Relaxed structures from a DFT study of an O vacancy in a stack of amorphous HfO2 between TaN(001) electrodes with 4.8 more O per nm²

They can include metastable forms and reference structures, such as a clean host or a free molecule. Learned potentials proposed many of the starting structures, and made any amorphous part.

A periodic cell (Hf57N65O125Ta65), relaxed in r2SCAN:
312
Lattice="11.2093 0 0 0 11.2093 0 -0.2153 0.2225 28.7962" pbc="T T T"
Ta 1.226 2.589 0.001
Ta 5.604 3.591 0.037
Ta 2.077 9.765 0.043
N 5.929 1.278 0.097
Ta 7.986 1.829 0.075
N 3.378 3.188 0.1
Ta 9.871 4.186 0.077
N 5.171 5.691 0.09
Ta 7.355 6.198 0.126
N 4.237 10.136 0.115
N 8.425 10.773 0.111
N 0.707 4.782 0.176
N 9.444 6.499 0.245
N 2.423 7.593 0.227
N 6.906 8.279 0.216
N 11.154 9.161 0.175
N 2.947 5.363 1.494
Ta 1.683 0.557 2.028
Ta 10.304 2.307 2.03
Ta 7.681 3.858 2.006
N 0.32 6.998 2.03
N 9.046 8.708 1.994
N 6.306 10.328 2.047
N 3.814 1.204 2.125
N 4.653 7.92 2.077
N 8.193 1.688 2.236
N 5.505 3.518 2.246
N 10.649 0.08 2.259
Ta 5.988 1.304 2.322
N 1.221 2.753 2.281
Ta 3.275 3.391 2.255
Ta 0.96 4.945 2.293
Ta 4.919 5.688 2.337
N 7.14 5.99 2.278
Ta 2.514 7.282 2.335
Ta 6.891 8.233 2.333
N 2.11 9.51 2.267
Ta 4.159 10.196 2.285
Ta 8.406 10.712 2.275
N 9.862 4.45 2.359
Ta 9.317 6.607 2.365
Ta -0.012 9.143 2.374
N 1.707 0.627 4.198
Ta 3.816 0.84 4.254
N 10.15 2.16 4.273
N 7.594 3.956 4.305
Ta 0.3 7.078 4.301
Ta 4.625 7.759 4.309
Ta 8.855 8.68 4.349
Ta 7.934 1.748 4.392
Ta 5.389 3.667 4.417
Ta 2.892 5.295 4.443
Ta 7.267 6.221 4.39
Ta 6.384 10.57 4.366
N 8.631 10.87 4.432
Ta 10.817 0.102 4.523
Ta 1.09 2.661 4.5
N 3.286 3.06 4.501
N 0.697 4.881 4.478
N 2.433 7.54 4.542
Ta 1.891 9.69 4.48
N 4.174 9.934 4.545
N 5.79 1.519 4.604
Ta 9.787 4.344 4.633
N 9.421 6.529 4.641
N 6.706 8.386 4.642
N 5.104 5.737 4.671
N 10.959 9.141 4.678
Ta 1.501 0.594 6.506
N 3.601 0.94 6.48
N 6.328 10.581 6.549
N 7.971 1.768 6.599
Ta 10.158 2.441 6.557
N 5.597 3.681 6.633
Ta 7.777 3.968 6.588
N 2.797 5.254 6.634
N 4.584 7.943 6.571
N 8.853 8.731 6.621
Ta 8.46 10.765 6.617
N 10.533 0.179 6.74
N 1.179 2.723 6.718
Ta 3.419 3.099 6.745
Ta 0.616 4.767 6.686
N 7.176 6.174 6.653
N 0.354 6.984 6.653
Ta 2.552 7.432 6.739
N 2.057 9.602 6.679
Ta 5.684 1.495 6.797
Ta 4.245 10.102 6.842
Ta 4.961 5.764 6.943
Ta 9.343 6.734 6.87
Ta 6.649 8.344 6.881
Ta 11.055 9.133 6.934
N 9.769 4.587 6.955
N 1.591 0.581 8.684
N 10.218 2.361 8.69
N 8.47 10.899 8.75
Ta 3.778 0.922 8.802
Ta 8.104 2.067 8.766
N 7.594 4.091 8.776
N 0.715 4.891 8.754
N 2.422 7.428 8.849
Ta 6.365 10.389 8.805
N 3.052 3.034 8.864
Ta 5.242 3.672 8.897
Ta 2.897 5.19 8.916
Ta 7.295 6.168 8.883
Ta 0.233 7.161 8.937
Ta 4.562 7.842 8.888
Ta 1.801 9.619 8.914
Ta 10.637 11.26 8.874
N 5.958 1.468 8.967
N 4.054 9.951 9.01
N 9.37 6.558 9.071
N 6.998 8.351 9.064
N 5.036 5.774 9.211
N 10.778 9.193 9.23
Ta 9.789 4.375 9.42
Ta 0.998 2.599 9.473
Ta 8.822 8.957 9.922
O 11.1 0.969 10.582
O 7.94 2.049 10.763
O -0.017 3.757 10.836
O 6.145 10.564 10.784
O 3.985 0.769 10.895
O 5.119 3.441 10.9
O 6.988 5.956 10.872
O 2.118 9.636 10.923
O 2.853 5.092 10.972
O 0.643 7.097 11.015
O 4.554 7.883 11.011
O 1.902 2.276 11.166
O 9.028 4.552 11.228
O 8.962 10.322 11.234
Hf 5.991 1.367 11.32
Hf 5.075 5.944 11.539
Hf 4.175 9.931 11.514
O 8.647 7.918 11.572
Hf 0.823 5.289 12.01
Hf 3.392 3.147 12.312
Hf 0.727 0.981 12.415
Hf 8.682 2.823 12.53
Hf 8.314 6.094 12.471
Hf 1.263 8.563 12.505
O 0.158 10.301 12.686
O 7.325 1.369 13.001
O 6.323 6.772 13.047
Hf 9.298 9.542 13.002
O 4.984 2.232 13.075
O 7.369 4.304 13.105
O 5.192 10.765 13.052
O 10.418 1.937 13.247
O 4.316 4.913 13.158
O 10.555 8.033 13.232
O 1.854 4.127 13.315
O 10.394 5.495 13.285
O 3.106 9.205 13.256
O 1.635 6.638 13.424
O 2.392 1.454 13.511
O 7.617 9.04 14.184
Hf 5.773 0.885 14.277
O 9.279 10.93 14.501
O 8.686 2.955 14.724
Hf 2.981 5.303 14.694
O 8.269 6.283 14.778
Hf 11.059 6.816 14.809
O 4.187 7.087 14.763
Hf 6.229 7.618 14.827
O 1.187 8.633 14.912
Hf 7.296 4.374 15.113
O 0.54 0.4 15.232
Hf 9.938 1.474 15.336
Hf 3.236 8.748 15.334
O 3.2 3.319 15.368
Hf 2.293 1.406 15.545
O 5.133 9.423 15.712
O 6.966 0.33 15.842
O 4.326 0.914 15.774
O 9.955 8.411 15.751
O 1.536 6.195 15.936
Hf 8.196 9.899 16.005
O 0.185 2.832 16.073
O 6.072 3.139 16.148
O 6.208 5.965 16.149
Hf 0.267 9.8 16.244
O 10.417 5.796 16.614
O 2.411 10.396 16.571
O 7.273 8.159 16.655
O 3.659 5.241 16.871
Hf 8.544 6.581 16.93
O 8.343 4.459 17.004
O 9.786 10.816 16.954
Hf 5.369 10.911 17.143
O 9.08 2.064 17.217
Hf 4.195 3.289 17.178
O 3.426 7.801 17.273
Hf 10.489 3.894 17.399
O 2.59 1.993 17.501
Hf 2.059 6.447 17.916
Hf 5.191 6.476 17.915
O 0.817 8.795 17.945
O 7.11 10.27 17.936
Hf 7.252 2.874 18.015
O 5.485 1.71 18.227
O 9.38 7.945 18.195
O 0.637 0.548 18.375
O 1.078 4.371 18.539
O 5.545 4.419 18.499
O 7.336 6.458 18.747
Hf 9.813 0.601 18.768
Hf 2.171 10.296 18.76
O 4.285 10.708 18.831
O 10.55 2.616 19.116
O 5.539 8.209 19.104
Hf 7.581 8.616 19.079
Hf 1.458 2.303 19.222
O 3.642 6.074 19.229
O 7.926 1.415 19.434
O 3.443 3.155 19.411
O 7.894 3.896 19.583
O 0.793 6.772 19.64
Hf 10.703 8.388 19.718
O 9.098 10.074 19.675
Hf 4.467 1.332 19.995
O 2.541 0.79 20.178
O 2.873 9.029 20.175
O 0.629 9.985 20.175
Hf 4.458 4.613 20.423
O 10.051 4.864 20.407
O 8.801 7.634 20.541
Hf 9.158 2.828 20.737
Hf 8.166 5.679 20.7
Hf 4.79 9.136 20.799
O 9.809 0.97 20.91
Hf 0.859 5.125 20.908
O 7.032 9.305 21.117
Hf 7.885 11.289 21.222
O 0.979 3.026 21.316
O 5.454 11.309 21.289
O 4.978 2.779 21.411
O 6.231 5.105 21.378
O 2.919 5.142 21.625
O 4.786 7.464 21.804
O 10.844 8.418 21.897
Hf 1.645 9.59 21.898
O 7.507 1.831 22.09
O 8.408 4.08 22.187
O 2.053 7.616 22.354
O 3.555 10.057 22.367
Hf 8.572 8.441 22.5
O 8.881 6.448 22.61
O 0.148 5.497 22.685
O 8.999 10.434 22.681
O 0.594 11.358 22.682
Hf 6.379 3.501 22.793
Hf 3.712 6.475 23.102
Hf 1.12 2.209 23.294
Hf 4.526 0.249 23.393
Hf 0.363 7.395 23.585
O 4.8 4.672 23.819
Hf 9.454 4.812 23.768
O 2.882 1.348 23.891
O 6.382 10.811 23.973
Hf 10.533 10.669 24.086
O 5.437 2.057 24.185
O 7.364 8.21 24.151
O 1.212 9.284 24.216
O 10.752 3.27 24.289
O 2.118 3.725 24.285
O 9.905 8.618 24.271
O 7.632 3.264 24.528
O 4.552 7.908 24.498
O 2.099 6.639 24.623
O 9.15 0.892 24.684
O 8.008 5.633 24.832
O 0.54 1.025 25.025
O 10.575 6.152 24.972
O 3.913 10.371 25.048
Hf 7.214 1.239 25.086
Hf 3.977 3.387 25.313
Hf 6.056 9.278 25.318
Hf 2.886 8.367 25.531
Hf 8.726 7.405 25.606
Hf 1.002 4.828 25.653
Hf 2.282 0.355 25.906
Hf 10.169 2.093 26.231
Hf 7.491 4.366 26.367
O 2.901 4.694 26.478
O 6.356 11.156 26.528
O 3.593 1.7 26.576
O 7.862 9.019 26.558
O 5.49 3.795 26.693
O 9.55 4.218 26.674
O 7.946 2.137 26.774
O 0.721 3.148 26.759
O 2.031 9.712 26.806
O 10.273 11.356 26.87
O 7.328 6.399 26.951
O 1.035 6.472 27.026
O 3.564 7.173 27.015
O 10.062 7.983 27.062
O 5.157 9.018 27.106
N 1.513 0.786 27.891
Ta 2.654 5.784 28.225
Ta 8.768 8.953 28.409
Ta 6.085 10.54 28.38
N 9.987 2.308 28.569
N 7.509 4.233 28.576
Ta 0.029 7.273 28.575
Ta 4.422 8.003 28.681
Ta 10.706 0.303 28.759
Ta 3.41 1.283 28.784

A periodic cell (Hf57N65O126Ta65), relaxed in r2SCAN:
313
Lattice="11.2093 0 0 0 11.2093 0 -0.2153 0.2225 28.7962" pbc="T T T"
Ta 10.891 0.17 0.038
Ta 1.252 2.647 0.041
Ta 5.501 3.56 0.033
Ta 2.019 9.805 0.033
N 5.885 1.31 0.108
Ta 7.927 1.926 0.075
N 10.195 2.242 0.05
N 3.329 3.212 0.113
Ta 9.699 4.338 0.124
Ta 7.223 6.292 0.059
N 4.196 10.16 0.133
N 8.377 10.793 0.124
N 0.654 4.864 0.235
N 5.09 5.756 0.162
N 9.371 6.582 0.222
N 6.841 8.364 0.218
N 11.093 9.239 0.197
N 2.386 7.643 0.256
N 2.92 5.4 1.522
N 9.014 8.726 2.042
Ta 1.67 0.603 2.066
N 3.778 1.256 2.141
Ta 7.783 3.94 2.071
N 0.294 7.059 2.06
N 4.618 7.978 2.103
N 6.259 10.414 2.098
N 8.09 1.697 2.207
N 5.532 3.595 2.196
N 7.129 6.07 2.238
N 10.605 0.152 2.297
Ta 5.921 1.363 2.347
Ta 10.131 2.415 2.268
N 1.138 2.788 2.275
Ta 3.267 3.43 2.311
Ta 0.946 4.996 2.308
N 2.076 9.55 2.262
Ta 4.11 10.238 2.314
Ta 8.384 10.705 2.269
N 9.933 4.569 2.394
Ta 4.888 5.743 2.35
Ta 9.304 6.67 2.386
Ta 2.497 7.323 2.362
Ta 6.833 8.32 2.356
Ta 11.169 9.214 2.404
N 1.658 0.684 4.238
Ta 3.765 0.893 4.285
N 7.607 4.035 4.338
Ta 0.292 7.143 4.33
Ta 4.662 7.796 4.339
Ta 7.883 1.823 4.371
N 10.096 2.13 4.367
Ta 5.398 3.652 4.36
Ta 7.177 6.301 4.385
Ta 8.809 8.708 4.355
Ta 6.335 10.633 4.38
N 8.573 10.904 4.44
Ta 10.804 0.085 4.519
Ta 1.064 2.781 4.499
N 0.713 4.994 4.538
Ta 2.864 5.343 4.483
Ta 1.868 9.706 4.473
N 5.755 1.536 4.637
N 3.261 3.119 4.558
Ta 9.85 4.355 4.585
N 9.392 6.542 4.605
N 2.454 7.573 4.558
N 4.137 9.973 4.566
N 5.061 5.728 4.704
N 6.681 8.473 4.67
N 10.913 9.161 4.7
Ta 1.493 0.648 6.535
N 3.589 0.984 6.508
N 7.959 1.774 6.578
Ta 10.143 2.426 6.559
N 5.622 3.683 6.588
Ta 7.801 3.964 6.608
N 7.208 6.203 6.633
N 4.55 7.92 6.629
N 8.833 8.795 6.63
N 6.287 10.617 6.576
Ta 8.427 10.815 6.637
N 10.522 0.186 6.726
Ta 0.622 4.758 6.694
N 2.83 5.341 6.734
N 0.326 7.003 6.704
N 2.021 9.683 6.694
Ta 5.666 1.521 6.83
N 1.177 2.745 6.757
Ta 3.45 3.162 6.796
Ta 9.307 6.808 6.773
Ta 2.481 7.555 6.761
Ta 4.201 10.105 6.846
N 9.787 4.596 6.879
Ta 6.627 8.397 6.887
Ta 5.048 5.752 6.962
Ta 11.052 9.17 6.951
N 1.582 0.607 8.712
Ta 8.098 2.115 8.749
N 10.183 2.36 8.671
Ta 3.784 0.965 8.833
N 7.652 4.144 8.787
N 0.691 4.916 8.849
N 9.374 6.574 8.811
Ta 6.316 10.403 8.827
N 8.447 10.968 8.778
N 3.06 3.06 8.894
Ta 5.328 3.715 8.888
Ta 7.171 6.193 8.892
N 2.437 7.441 8.853
Ta 4.682 7.968 8.944
Ta 10.604 11.273 8.858
N 5.984 1.508 8.98
Ta 2.842 5.163 9.025
Ta 0.277 7.258 8.989
Ta 1.8 9.645 8.957
N 4.035 10.014 9.044
N 6.949 8.355 9.107
N 10.739 9.212 9.232
N 4.909 5.825 9.265
Ta 9.865 4.501 9.37
Ta 0.936 2.539 9.498
Ta 8.744 9.1 9.938
O 11.058 0.884 10.607
O 7.996 2.243 10.765
O 6.145 10.601 10.807
O 4.028 0.866 10.935
O 5.158 3.508 10.883
O 10.962 3.511 10.868
O 2.65 4.969 10.943
O 7.136 5.897 10.886
O 0.651 7.116 11.006
O 2.113 9.678 10.976
O 9.702 5.397 11.103
O 4.658 7.936 11.068
O 1.85 2.221 11.165
Hf 6.058 1.422 11.281
O 8.956 10.419 11.281
O 8.531 8.044 11.54
Hf 5.248 5.963 11.559
Hf 4.191 9.966 11.594
Hf 0.64 5.211 11.987
Hf 3.414 3.065 12.258
Hf 0.755 0.851 12.404
Hf 8.576 6.232 12.547
Hf 1.265 8.475 12.53
Hf 8.829 2.583 12.599
O 0.119 10.16 12.728
O 7.46 1.159 12.89
O 5.139 2.252 13.016
O 7.819 4.287 13.011
O 4.317 4.886 13.024
Hf 9.284 9.527 13.016
O 6.466 6.664 13.091
O 5.213 10.749 13.125
O 1.831 4.03 13.226
O 10.349 7.808 13.228
O 10.546 1.831 13.349
O 3.102 9.129 13.262
O 2.503 1.283 13.364
O 1.596 6.547 13.357
O 10.482 5.272 13.526
O 7.666 8.971 14.231
Hf 5.923 0.909 14.263
Hf 2.979 5.205 14.554
O 9.436 10.794 14.611
O 8.581 2.639 14.742
O 4.224 6.968 14.666
O 8.444 6.24 14.822
Hf 6.256 7.562 14.848
O 1.144 8.55 14.849
Hf 11.041 6.705 14.896
Hf 7.433 4.3 15.042
O 3.35 3.197 15.104
O 0.625 0.44 15.236
Hf 3.234 8.567 15.339
Hf 2.494 1.219 15.375
O 4.411 0.689 15.624
Hf 9.972 1.429 15.566
O 5.138 9.222 15.709
O 7.016 0.16 15.812
O 6.139 3.012 15.916
O 1.59 6.122 15.851
O 9.976 8.32 15.898
O 6.276 5.871 16.076
Hf 8.29 9.789 16.07
Hf 0.316 9.819 16.169
O -0.09 2.897 16.318
O 2.504 10.291 16.479
O 7.31 8.07 16.703
O 3.723 5.126 16.757
O 10.502 5.742 16.807
Hf 4.33 3.215 16.947
O 8.374 4.348 16.894
Hf 8.585 6.484 16.924
O 9.864 10.782 17.018
Hf 5.432 10.761 17.094
O 2.652 2.053 17.22
O 3.449 7.65 17.239
O 8.984 1.835 17.48
Hf 10.32 3.889 17.767
Hf 2.079 6.186 17.841
O 5.379 1.562 17.868
Hf 5.216 6.394 17.854
O 0.799 8.896 17.908
O 7.165 10.176 17.968
O 0.836 0.521 18.081
Hf 7.227 2.703 18.064
O 5.713 4.257 18.387
O 9.386 7.624 18.413
O 1.239 4.342 18.5
O 7.298 6.294 18.665
Hf 2.254 10.32 18.694
O 4.406 10.578 18.85
Hf 10.171 0.314 18.932
Hf 1.685 2.307 18.96
O 5.544 8.069 19.122
Hf 7.58 8.504 19.144
O 10.864 2.39 19.199
O 3.637 3.07 19.236
O 3.711 5.911 19.16
O 8.479 3.669 19.356
O 0.952 6.788 19.492
Hf 10.847 8.384 19.576
O 9.256 9.806 19.602
O 6.775 1.587 19.79
Hf 4.679 1.323 19.871
O 2.641 0.801 19.978
O 0.536 10.245 20.042
O 2.771 9.033 20.174
O 10.292 4.981 20.257
Hf 4.531 4.495 20.365
Hf 8.184 5.412 20.393
O 9.155 1.163 20.466
O 8.428 7.369 20.788
Hf 4.747 9.099 20.789
Hf 9.998 2.932 21.015
Hf 1.094 5.376 21.011
O 6.956 9.447 21.001
O 6.334 4.942 21.23
Hf 7.442 0.355 21.3
O 0.974 3.188 21.296
O 5.267 11.292 21.401
O 4.896 2.747 21.48
O 3.08 4.973 21.636
O 10.906 8.452 21.705
O 4.728 7.423 21.8
Hf 1.613 9.606 21.869
O 8.567 4.179 22.119
O 1.881 7.143 22.084
Hf 8.602 8.616 22.388
O 3.532 9.935 22.403
O 8.9 10.625 22.427
O 0.865 11.318 22.605
O 7.232 1.703 22.709
O 10.356 1.94 22.706
O 0.081 5.348 22.716
Hf 6.311 3.518 22.836
Hf 3.692 6.393 23.114
O 9.374 6.911 23.18
Hf 1.063 2.376 23.3
Hf 4.377 0.27 23.399
Hf 0.313 7.35 23.464
Hf 10.349 11.15 23.716
O 4.819 4.722 23.838
Hf 9.446 4.909 23.83
O 2.823 1.448 23.972
O 7.414 8.411 24.018
O 1.479 9.013 23.952
O 6.223 10.855 24.023
O 10.049 9.088 24.197
O 5.298 2.146 24.307
O 2.113 3.844 24.315
O 4.564 7.94 24.51
O 7.569 3.485 24.564
O 10.768 3.577 24.644
O 2.139 6.606 24.589
O 9.038 1.017 24.804
O 0.452 1.132 24.986
Hf 7.105 1.348 25.043
O 8.113 5.839 24.996
O 10.706 6.272 25.081
O 3.749 10.412 25.055
Hf 3.896 3.372 25.343
Hf 8.976 7.675 25.327
Hf 6.047 9.274 25.288
Hf 2.843 8.423 25.459
Hf 0.993 4.919 25.688
Hf 2.157 0.414 25.908
Hf 10.084 2.266 26.272
Hf 7.396 4.514 26.4
O 7.856 8.98 26.511
O 6.367 11.213 26.528
O 3.511 1.721 26.625
O 2.886 4.734 26.563
O 7.895 2.265 26.806
O 5.419 3.804 26.752
O 1.908 9.742 26.776
O 0.673 3.212 26.882
O 9.432 4.345 26.859
O 10.227 0.413 26.994
O 6.875 6.419 26.986
O 3.56 7.255 27.046
O 10.071 8.058 27.045
O 1.062 6.556 27.079
O 5.136 9.123 27.097
N 1.458 0.837 27.928
Ta 2.657 5.853 28.247
Ta 8.712 8.944 28.355
Ta 6.077 10.624 28.351
N 7.355 4.313 28.65
Ta 0.015 7.329 28.585
Ta 4.379 8.127 28.659
Ta 3.379 1.296 28.789

A periodic cell (Hf57N65O125Ta65), relaxed in HSE06:
312
Lattice="11.2093 0 0 0 11.2093 0 -0.2153 0.2225 28.7962" pbc="T T T"
Ta 10.894 0.137 0.004
Ta 3.593 1.099 0.036
Ta 1.192 2.623 0.043
N 5.909 1.34 0.125
Ta 7.939 1.875 0.106
Ta 5.549 3.698 0.11
Ta 9.846 4.239 0.129
N 5.159 5.748 0.111
Ta 7.353 6.232 0.146
Ta 2.046 9.811 0.059
N 4.204 10.183 0.135
N 8.357 10.819 0.134
N 3.363 3.219 0.155
N 0.671 4.83 0.2
N 11.122 9.216 0.172
N 9.411 6.56 0.271
N 2.381 7.657 0.268
N 6.892 8.317 0.25
N 2.941 5.42 1.532
N 9.058 8.756 2.044
Ta 1.668 0.593 2.061
Ta 10.295 2.373 2.057
Ta 7.621 3.937 2.051
N 0.288 7.049 2.055
N 4.638 7.952 2.134
N 6.248 10.404 2.083
N 3.806 1.234 2.153
N 8.166 1.757 2.246
N 10.621 0.124 2.269
N 1.206 2.808 2.306
Ta 3.254 3.439 2.281
N 5.475 3.551 2.311
Ta 0.934 5 2.303
N 7.107 6.122 2.338
N 2.083 9.542 2.275
Ta 4.091 10.229 2.308
Ta 8.386 10.747 2.264
Ta 5.985 1.334 2.354
N 9.83 4.504 2.383
Ta 4.914 5.726 2.376
Ta 9.287 6.653 2.395
Ta 2.484 7.329 2.365
Ta 6.9 8.385 2.351
Ta -0.007 9.183 2.365
N 1.699 0.669 4.225
Ta 3.822 0.879 4.265
N 10.131 2.204 4.293
N 7.56 3.987 4.329
Ta 0.312 7.117 4.307
Ta 4.54 7.764 4.342
Ta 7.925 1.785 4.402
Ta 8.839 8.683 4.359
Ta 6.373 10.6 4.394
N 8.615 10.889 4.429
Ta 10.796 0.142 4.521
Ta 1.074 2.66 4.51
N 3.242 3.087 4.488
Ta 5.33 3.722 4.489
N 0.7 4.902 4.5
Ta 2.898 5.337 4.5
Ta 7.372 6.214 4.48
N 2.392 7.595 4.548
Ta 1.897 9.764 4.476
N 5.793 1.565 4.595
Ta 9.773 4.399 4.642
N 9.505 6.573 4.617
N 6.654 8.363 4.598
N 10.965 9.188 4.635
N 4.177 9.967 4.552
N 5.152 5.798 4.665
Ta 1.485 0.632 6.498
N 3.584 0.982 6.469
Ta 10.165 2.489 6.541
N 7.984 1.796 6.602
Ta 7.78 3.996 6.596
N 4.573 8.011 6.581
N 8.865 8.764 6.617
N 6.328 10.612 6.564
Ta 8.457 10.784 6.623
N 10.524 0.218 6.709
N 1.178 2.766 6.724
Ta 3.433 3.106 6.694
N 5.601 3.722 6.686
Ta 0.622 4.806 6.691
N 2.794 5.277 6.686
N 7.176 6.197 6.678
N 0.347 7.017 6.662
Ta 2.565 7.446 6.696
N 2.071 9.641 6.665
Ta 5.685 1.513 6.771
Ta 9.332 6.778 6.809
Ta 4.237 10.178 6.833
Ta 6.647 8.376 6.85
Ta 11.077 9.184 6.898
N 9.781 4.633 6.978
Ta 4.967 5.83 6.951
N 1.605 0.605 8.676
Ta 8.143 2.137 8.746
N 10.221 2.35 8.657
N 8.484 10.892 8.743
Ta 3.803 0.951 8.77
N 3.098 3.072 8.809
N 7.668 4.137 8.783
N 0.718 4.928 8.779
N 2.426 7.461 8.813
Ta 6.378 10.358 8.775
Ta 10.639 11.252 8.83
N 6.001 1.491 8.927
Ta 5.224 3.697 8.883
Ta 2.915 5.22 8.947
Ta 7.373 6.215 8.888
Ta 0.243 7.223 8.909
Ta 4.563 7.819 8.874
Ta 1.819 9.66 8.895
N 9.384 6.728 8.971
N 6.983 8.338 9.047
N 4.09 9.96 8.989
N 5.094 5.769 9.233
N 10.808 9.217 9.181
Ta 9.871 4.465 9.332
Ta 0.98 2.558 9.424
Ta 8.837 8.974 9.885
O 11.098 0.902 10.552
O 7.999 2.222 10.763
O 11.072 3.528 10.798
O 6.162 10.577 10.754
O 4.038 0.791 10.883
O 5.151 3.43 10.864
O 2.727 5.021 10.893
O 7.18 5.883 10.886
O 2.122 9.62 10.906
O 0.643 7.099 10.973
O 4.63 7.87 11.005
O 1.913 2.233 11.09
O 9.698 5.3 11.108
Hf 6.057 1.379 11.19
O 9.051 10.338 11.208
Hf 5.273 5.954 11.522
O 8.588 8.015 11.548
Hf 4.189 9.901 11.48
Hf 0.672 5.223 11.925
Hf 3.449 3.054 12.222
Hf 0.742 0.916 12.347
Hf 8.579 6.19 12.518
Hf 1.248 8.48 12.473
Hf 8.759 2.55 12.635
O 0.169 10.224 12.716
O 7.455 1.068 12.866
O 5.124 2.091 12.985
O 4.37 4.857 13.008
Hf 9.313 9.553 12.994
O 7.794 4.274 13.056
O 6.479 6.678 13.077
O 5.221 10.492 13.083
O 1.875 4.05 13.18
O 10.425 7.895 13.242
O 3.052 9.125 13.229
O 2.481 1.318 13.337
O 10.508 1.847 13.327
O 1.612 6.571 13.345
O 10.507 5.337 13.486
Hf 5.905 0.672 14.156
O 7.676 9.025 14.22
Hf 2.991 5.226 14.503
O 4.218 7 14.653
O 9.513 10.778 14.658
O 8.555 2.632 14.776
O 8.479 6.24 14.836
Hf 6.252 7.603 14.816
Hf 11.064 6.734 14.875
O 1.143 8.548 14.914
O 3.381 3.231 15.119
Hf 7.449 4.338 15.092
O 0.632 0.526 15.3
Hf 2.527 1.255 15.33
Hf 3.223 8.61 15.29
O 4.434 0.704 15.588
Hf 9.97 1.461 15.605
O 5.12 9.255 15.713
O 7.002 0.158 15.803
O 1.583 6.059 15.838
O 9.952 8.323 15.912
O 6.199 3.108 16.098
O 6.27 5.914 16.071
Hf 8.297 9.803 16.083
Hf 0.294 9.871 16.16
O 11.079 2.959 16.367
O 2.485 10.323 16.482
O 7.28 8.097 16.653
O 3.73 5.161 16.791
O 8.41 4.421 16.931
O 10.534 5.837 16.889
Hf 8.607 6.58 16.921
Hf 4.34 3.262 16.973
Hf 5.416 10.79 17.098
O 9.847 10.82 17.068
O 2.659 2.066 17.188
O 3.412 7.672 17.225
O 8.963 1.851 17.548
Hf 10.31 3.994 17.794
Hf 2.061 6.218 17.824
Hf 5.191 6.444 17.849
O 5.363 1.584 17.905
O 0.735 8.997 17.94
O 7.129 10.178 17.962
O 0.8 0.572 18.111
Hf 7.21 2.719 18.084
O 9.325 7.804 18.409
O 5.698 4.313 18.477
O 1.257 4.392 18.596
O 7.303 6.362 18.678
Hf 2.211 10.361 18.705
Hf 1.695 2.331 18.877
O 4.367 10.59 18.861
Hf 10.14 0.402 18.979
O 10.863 2.47 19.199
O 3.627 3.085 19.229
O 3.69 5.963 19.17
O 5.51 8.107 19.157
Hf 7.535 8.577 19.209
O 8.442 3.707 19.395
O 0.906 6.883 19.493
Hf 10.783 8.474 19.608
O 9.165 9.947 19.689
O 6.83 1.483 19.795
Hf 4.697 1.326 19.902
O 2.622 0.862 19.969
O 0.468 10.328 20.078
O 10.256 5.045 20.182
O 2.67 9.106 20.221
Hf 4.496 4.528 20.361
Hf 8.084 5.481 20.409
O 9.275 1.226 20.704
O 8.417 7.411 20.808
Hf 4.644 9.13 20.8
Hf 9.94 3.098 20.917
Hf 1.075 5.529 21.029
O 6.916 9.439 21.09
O 6.294 4.982 21.283
Hf 7.52 0.306 21.363
O 5.24 11.269 21.431
O 4.906 2.767 21.45
O 0.631 3.074 21.616
O 2.975 4.972 21.606
O 10.858 8.494 21.746
O 4.634 7.444 21.797
Hf 1.462 9.729 21.915
O 8.563 4.134 22.111
O 1.817 7.208 22.133
O 3.398 9.993 22.428
Hf 8.468 8.558 22.527
O 0.475 0.231 22.647
O 8.907 10.537 22.634
O 7.195 1.676 22.714
O 0.021 5.431 22.69
Hf 6.256 3.504 22.881
Hf 3.638 6.434 23.144
O 9.27 6.829 23.166
Hf 4.388 0.234 23.428
Hf 1.063 2.295 23.472
Hf 0.18 7.364 23.523
O 4.758 4.718 23.829
Hf 9.429 4.865 23.84
O 2.768 1.311 23.962
O 1.218 9.195 23.991
O 6.231 10.819 24.038
O 7.272 8.287 24.127
Hf 10.38 10.791 24.08
O 5.252 2.119 24.313
O 9.895 8.841 24.35
O 10.674 3.314 24.418
O 2.094 3.779 24.392
O 4.449 7.891 24.507
O 7.525 3.36 24.57
O 2.019 6.675 24.584
O 9.084 0.978 24.728
O 7.923 5.672 24.845
Hf 7.118 1.303 25.025
O 0.465 1.025 25.07
O 10.606 6.146 25.093
O 3.8 10.351 25.103
Hf 3.938 3.425 25.446
Hf 5.987 9.299 25.377
Hf 8.718 7.455 25.51
Hf 2.78 8.375 25.523
Hf 0.966 4.9 25.773
Hf 2.219 0.386 25.967
Hf 10.083 2.153 26.307
Hf 7.446 4.421 26.417
O 7.826 9.025 26.534
O 3.535 1.744 26.635
O 2.869 4.788 26.557
O 6.312 11.181 26.553
O 9.492 4.265 26.733
O 7.877 2.187 26.782
O 0.674 3.177 26.812
O 5.442 3.879 26.765
O 1.905 9.733 26.798
O 10.204 0.219 26.938
O 7.333 6.441 26.987
O 3.53 7.267 27.046
O 1.031 6.574 27.082
O 10.002 7.997 27.063
O 5.156 9.056 27.181
N 1.472 0.824 27.937
Ta 2.65 5.893 28.278
Ta 8.735 8.955 28.39
Ta 6.072 10.573 28.392
N 9.936 2.362 28.623
N 7.474 4.26 28.628
Ta -0.027 7.354 28.602
Ta 4.369 8.052 28.74
